Relaxed crystal structures

BaCdSbH (P4/nmm), relaxed in r2SCAN+rVV10:
{"group": "P4/nmm", "origin": 2, "cell": {"a": 4.66, "c": 9.207}, "sites": [["Ba", "2c", 0.25, 0.25, 0.3602], ["Cd", "2a", 0.75, 0.25, 0], ["Sb", "2c", 0.25, 0.25, 0.8052], ["H", "2b", 0.75, 0.25, 0.5]]}

CsBaSb (P-6m2), relaxed in r2SCAN+rVV10:
{"group": "P-6m2", "cell": {"a": 5.766, "c": 5.652}, "sites": [["Cs", "1a", 0, 0, 0], ["Ba", "1d", "1/3", "2/3", 0.5], ["Sb", "1f", "2/3", "1/3", 0.5]]}

Rb4BaSb2 (R-3m), relaxed in r2SCAN+rVV10:
{"group": "R-3m", "cell": {"a": 6.053, "c": 29.331}, "sites": [["Ba", "3a", 0, 0, 0], ["Sb", "6c", 0, 0, 0.2646], ["Rb", "6c", 0, 0, 0.1359], ["Rb", "6c", 0, 0, 0.3937]]}

Rb2Na2BaSb2 (R-3m), relaxed in r2SCAN+rVV10:
{"group": "R-3m", "cell": {"a": 5.499, "c": 29.66}, "sites": [["Ba", "3a", 0, 0, 0], ["Sb", "6c", 0, 0, 0.2669], ["Rb", "6c", 0, 0, 0.1337], ["Na", "6c", 0, 0, 0.3885]]}

K2BaSbH (P4/mmm), relaxed in r2SCAN+rVV10:
{"group": "P4/mmm", "cell": {"a": 5.196, "c": 5.675}, "sites": [["H", "1a", 0, 0, 0], ["Ba", "1b", 0, 0, 0.5], ["K", "2f", 0, 0.5, 0], ["Sb", "1d", 0.5, 0.5, 0.5]]}

Cs2Na2BaSb2 (R-3m), relaxed in r2SCAN+rVV10:
{"group": "R-3m", "cell": {"a": 5.527, "c": 31.167}, "sites": [["Ba", "3a", 0, 0, 0], ["Sb", "6c", 0, 0, 0.2706], ["Cs", "6c", 0, 0, 0.1316], ["Na", "6c", 0, 0, 0.3837]]}

K3NaBaSb2 (R3m), relaxed in r2SCAN+rVV10:
{"group": "R3m", "cell": {"a": 5.669, "c": 28.417}, "sites": [["Ba", "3a", 0, 0, 0], ["Sb", "3a", 0, 0, 0.2628], ["Sb", "3a", 0, 0, 0.7359], ["K", "3a", 0, 0, 0.1346], ["K", "3a", 0, 0, 0.8634], ["Na", "3a", 0, 0, 0.3907], ["K", "3a", 0, 0, 0.6062]]}

Rb3BaSbTe (P-6m2), relaxed in r2SCAN+rVV10:
{"group": "P-6m2", "cell": {"a": 6.04, "c": 7.667}, "sites": [["Rb", "2g", 0, 0, 0.2608], ["Ba", "1c", "1/3", "2/3", 0], ["Sb", "1e", "2/3", "1/3", 0], ["Te", "1d", "1/3", "2/3", 0.5], ["Rb", "1f", "2/3", "1/3", 0.5]]}

Cs3BaSbTe (P-6m2), relaxed in r2SCAN+rVV10:
{"group": "P-6m2", "cell": {"a": 6.206, "c": 7.922}, "sites": [["Cs", "2g", 0, 0, 0.2602], ["Ba", "1c", "1/3", "2/3", 0], ["Sb", "1e", "2/3", "1/3", 0], ["Te", "1d", "1/3", "2/3", 0.5], ["Cs", "1f", "2/3", "1/3", 0.5]]}

Cs3BaSbTe (P3m1), relaxed in r2SCAN+rVV10:
{"group": "P3m1", "cell": {"a": 6.19, "c": 8.064}, "sites": [["Cs", "1a", 0, 0, 0.26], ["Cs", "1a", 0, 0, 0.7394], ["Ba", "1b", "1/3", "2/3", 0.0284], ["Sb", "1c", "2/3", "1/3", 0.0013], ["Te", "1b", "1/3", "2/3", 0.4791], ["Cs", "1c", "2/3", "1/3", 0.5087]]}

Cs3BaSbTe (P3m1), relaxed in r2SCAN:
{"group": "P3m1", "cell": {"a": 6.18, "c": 8.686}, "sites": [["Cs", "1a", 0, 0, 0.26], ["Cs", "1a", 0, 0, 0.7447], ["Ba", "1b", "1/3", "2/3", 0.0497], ["Sb", "1c", "2/3", "1/3", -0.0042], ["Te", "1b", "1/3", "2/3", 0.4544], ["Cs", "1c", "2/3", "1/3", 0.5226]]}

K2Na2BaSb2 (R-3m), relaxed in r2SCAN:
{"group": "R-3m", "cell": {"a": 5.47, "c": 29.089}, "sites": [["Ba", "3a", 0, 0, 0], ["Sb", "6c", 0, 0, 0.2634], ["K", "6c", 0, 0, 0.1343], ["Na", "6c", 0, 0, 0.3946]]}

K2Na2BaSb2 (R-3m), relaxed in r2SCAN+rVV10:
{"group": "R-3m", "cell": {"a": 5.446, "c": 28.754}, "sites": [["Ba", "3a", 0, 0, 0], ["Sb", "6c", 0, 0, 0.2635], ["K", "6c", 0, 0, 0.1347], ["Na", "6c", 0, 0, 0.3943]]}

K2Na2BaSb2 (P-6m2), relaxed in r2SCAN+rVV10:
{"group": "P-6m2", "cell": {"a": 5.424, "c": 19.382}, "sites": [["Ba", "2g", 0, 0, 0.1082], ["Sb", "1e", "2/3", "1/3", 0], ["Na", "1c", "1/3", "2/3", 0], ["Sb", "2h", "1/3", "2/3", 0.2132], ["Na", "2i", "2/3", "1/3", 0.2029], ["K", "2g", 0, 0, 0.3093], ["K", "2h", "1/3", "2/3", 0.4059], ["Sb", "1b", 0, 0, 0.5], ["Na", "1f", "2/3", "1/3", 0.5]]}

K2Na2BaSb2 (R3m), relaxed in r2SCAN+rVV10:
{"group": "R3m", "cell": {"a": 5.516, "c": 28.171}, "sites": [["K", "3a", 0, 0, 0], ["Sb", "3a", 0, 0, 0.2621], ["Sb", "3a", 0, 0, 0.7481], ["Ba", "3a", 0, 0, 0.1359], ["K", "3a", 0, 0, 0.878], ["Na", "3a", 0, 0, 0.3791], ["Na", "3a", 0, 0, 0.6163]]}
